Relaxed structures from a DFT study of the etch step (*Si)SiF3 + HF(g) + HF(g) → *SiH + HF(g) + SiF4(g) (HF breaking the last Si-Si back bond, with a second HF as the proton's relay; once the site has reacted with 2 HF) on Si(111), with one H on each top Si atom

They can include metastable forms and reference structures, such as a clean host or a free molecule. Learned potentials proposed many of the starting structures, and made any amorphous part.

A slab (F5H21Si54), relaxed in r2SCAN+rVV10 with the first 27 atoms held:
80
Lattice="11.531 0 0 -5.7655 9.9861 0 0 0 27.5" pbc="T T F"
H 1.922 1.11 6
H 5.765 1.11 6
H 9.609 1.11 6
H 0 4.438 6
H 3.844 4.438 6
H 7.687 4.438 6
H -1.922 7.767 6
H 1.922 7.767 6
H 5.766 7.767 6
Si 1.922 1.11 7.496
Si 5.765 1.11 7.496
Si 9.609 1.11 7.496
Si 0 4.438 7.496
Si 3.844 4.438 7.496
Si 7.687 4.438 7.496
Si -1.922 7.767 7.496
Si 1.922 7.767 7.496
Si 5.766 7.767 7.496
Si 0 0 8.28
Si 3.844 0 8.28
Si 7.687 0 8.28
Si -1.922 3.329 8.28
Si 1.922 3.329 8.28
Si 5.766 3.329 8.28
Si -3.844 6.657 8.28
Si 0 6.657 8.28
Si 3.844 6.657 8.28
Si 5.774 3.339 10.641
Si 9.608 3.318 10.626
Si 3.845 6.649 10.627
Si -3.804 6.682 10.592
Si -0.011 6.659 10.616
Si 1.916 9.972 10.627
Si 5.759 9.98 10.621
Si 3.848 0.058 10.672
Si 1.917 3.334 10.651
Si 5.819 5.579 11.338
Si -0.003 2.206 11.416
Si 7.689 2.204 11.408
Si -1.922 5.537 11.403
Si 1.903 5.556 11.415
Si -3.84 8.887 11.391
Si -0.011 8.868 11.416
Si 3.841 8.864 11.405
Si 3.847 2.298 11.551
Si -1.966 5.506 13.747
Si 5.856 5.523 13.653
Si -3.886 8.772 13.723
Si 3.827 8.821 13.749
Si -0.008 2.171 13.764
Si 7.686 2.159 13.752
Si 1.774 5.543 13.761
Si -0.008 8.77 13.759
H 4.647 4.716 13.896
Si 3.845 2.062 13.98
H 2.943 4.755 14.223
Si 1.85 0.955 14.549
Si 9.607 1.049 14.52
Si -0.094 4.385 14.534
Si 7.682 4.374 14.515
Si -1.962 7.713 14.532
Si 5.728 7.684 14.513
Si 5.835 0.958 14.554
Si 1.922 7.724 14.557
H 1.769 0.907 16.041
H 5.97 0.903 16.037
H 9.603 1.058 16.014
Si 3.759 3.287 15.983
H -0.172 4.381 16.02
H 7.667 4.415 16.007
H 5.759 7.68 16.005
H -2.037 7.76 16.016
H 1.963 7.767 16.044
F 4.66 4.545 16.324
F 2.289 3.752 16.471
F 4.123 2.229 17.105
F -0.166 6.815 17.206
H 0.365 6.241 17.727
H 1.703 4.592 17.781
F 1.351 5.148 18.45

A slab (F5H21Si54), relaxed in r2SCAN+rVV10 with the first 27 atoms held:
80
Lattice="11.531 0 0 -5.7655 9.9861 0 0 0 27.5" pbc="T T F"
H 1.922 1.11 6
H 5.765 1.11 6
H 9.609 1.11 6
H 0 4.438 6
H 3.844 4.438 6
H 7.687 4.438 6
H -1.922 7.767 6
H 1.922 7.767 6
H 5.766 7.767 6
Si 1.922 1.11 7.496
Si 5.765 1.11 7.496
Si 9.609 1.11 7.496
Si 0 4.438 7.496
Si 3.844 4.438 7.496
Si 7.687 4.438 7.496
Si -1.922 7.767 7.496
Si 1.922 7.767 7.496
Si 5.766 7.767 7.496
Si 0 0 8.28
Si 3.844 0 8.28
Si 7.687 0 8.28
Si -1.922 3.329 8.28
Si 1.922 3.329 8.28
Si 5.766 3.329 8.28
Si -3.844 6.657 8.28
Si 0 6.657 8.28
Si 3.844 6.657 8.28
Si 1.917 3.338 10.642
Si 9.609 3.313 10.625
Si -3.832 6.66 10.612
Si -0.038 6.684 10.591
Si 3.84 6.65 10.627
Si 1.927 9.978 10.63
Si 5.769 9.973 10.625
Si 3.847 0.059 10.671
Si 5.774 3.331 10.65
Si 1.867 5.578 11.337
Si 0.002 2.202 11.406
Si 7.692 2.205 11.431
Si -1.919 5.535 11.388
Si 5.784 5.555 11.403
Si -3.829 8.873 11.399
Si -0.003 8.882 11.41
Si 3.85 8.863 11.416
Si 3.845 2.297 11.551
Si 0.002 2.159 13.749
Si -1.877 5.498 13.724
Si 1.83 5.526 13.652
Si 5.927 5.547 13.743
Si -3.827 8.784 13.736
Si 7.697 2.17 13.786
Si 0.047 8.767 13.751
Si 3.859 8.82 13.766
H 3.033 4.702 13.864
Si 3.85 2.079 13.981
H 4.752 4.769 14.21
Si 1.864 0.97 14.548
Si 9.62 1.05 14.532
Si 0.004 4.373 14.507
Si 7.787 4.393 14.537
Si -1.894 7.7 14.521
Si 1.966 7.677 14.538
Si 5.784 7.727 14.543
Si 5.833 0.955 14.566
Si 4.022 3.404 15.923
H 1.733 0.891 16.031
H 9.637 1.065 16.026
H 0 4.401 15.996
H 7.871 4.462 16.021
H -1.905 7.702 16.014
H 1.941 7.669 16.027
H 5.808 7.742 16.035
H 5.899 0.905 16.058
F 3.213 4.729 16.249
F 5.499 3.672 16.426
F 3.453 2.434 17.09
F 0.908 5.937 17.847
H 2.094 2.97 17.96
H 1.088 5.041 18.04
F 1.313 3.356 18.307

A slab (F5H21Si54), relaxed in r2SCAN+rVV10 with the first 27 atoms held:
80
Lattice="11.531 0 0 -5.7655 9.9861 0 0 0 27.5" pbc="T T F"
H 1.922 1.11 6
H 5.765 1.11 6
H 9.609 1.11 6
H 0 4.438 6
H 3.844 4.438 6
H 7.687 4.438 6
H -1.922 7.767 6
H 1.922 7.767 6
H 5.766 7.767 6
Si 1.922 1.11 7.496
Si 5.765 1.11 7.496
Si 9.609 1.11 7.496
Si 0 4.438 7.496
Si 3.844 4.438 7.496
Si 7.687 4.438 7.496
Si -1.922 7.767 7.496
Si 1.922 7.767 7.496
Si 5.766 7.767 7.496
Si 0 0 8.28
Si 3.844 0 8.28
Si 7.687 0 8.28
Si -1.922 3.329 8.28
Si 1.922 3.329 8.28
Si 5.766 3.329 8.28
Si -3.844 6.657 8.28
Si 0 6.657 8.28
Si 3.844 6.657 8.28
Si 1.912 3.333 10.645
Si 5.774 3.335 10.648
Si 9.614 3.313 10.626
Si -3.83 6.664 10.609
Si -0.034 6.679 10.593
Si 3.843 6.651 10.625
Si -5.763 9.981 10.629
Si 1.927 9.978 10.628
Si 3.847 0.059 10.671
Si 1.875 5.573 11.338
Si -0.001 2.205 11.438
Si 7.691 2.207 11.42
Si -1.921 5.535 11.384
Si 5.787 5.559 11.4
Si -3.831 8.876 11.397
Si -0.003 8.88 11.406
Si 3.849 8.862 11.411
Si 3.846 2.298 11.548
Si -1.895 5.497 13.719
Si 1.819 5.517 13.652
Si 5.91 5.547 13.739
Si -3.836 8.788 13.733
Si 0.043 8.762 13.746
Si -0.006 2.166 13.796
Si 7.698 2.17 13.769
Si 3.857 8.824 13.759
H 3.01 4.69 13.919
Si 3.854 2.061 13.975
H 4.716 4.792 14.188
Si 9.603 1.045 14.546
Si -0.014 4.393 14.526
Si 7.768 4.389 14.531
Si -1.904 7.699 14.51
Si 1.966 7.672 14.521
Si 5.779 7.727 14.538
Si 1.865 0.966 14.559
Si 5.844 0.952 14.552
H 1.776 0.872 16.043
H 5.927 0.914 16.044
H 9.56 1.026 16.033
Si 3.991 3.316 15.955
H 7.856 4.447 16.016
H -0.007 4.493 16.01
H -1.912 7.701 16.005
H 1.938 7.661 16.013
H 5.802 7.744 16.031
F 2.97 4.465 16.344
F 5.414 3.836 16.418
F 3.685 2.217 17.105
F -0.226 2.229 17.386
H 0.47 2.21 18.017
H 2.57 2.157 18.323
F 1.845 2.149 18.921
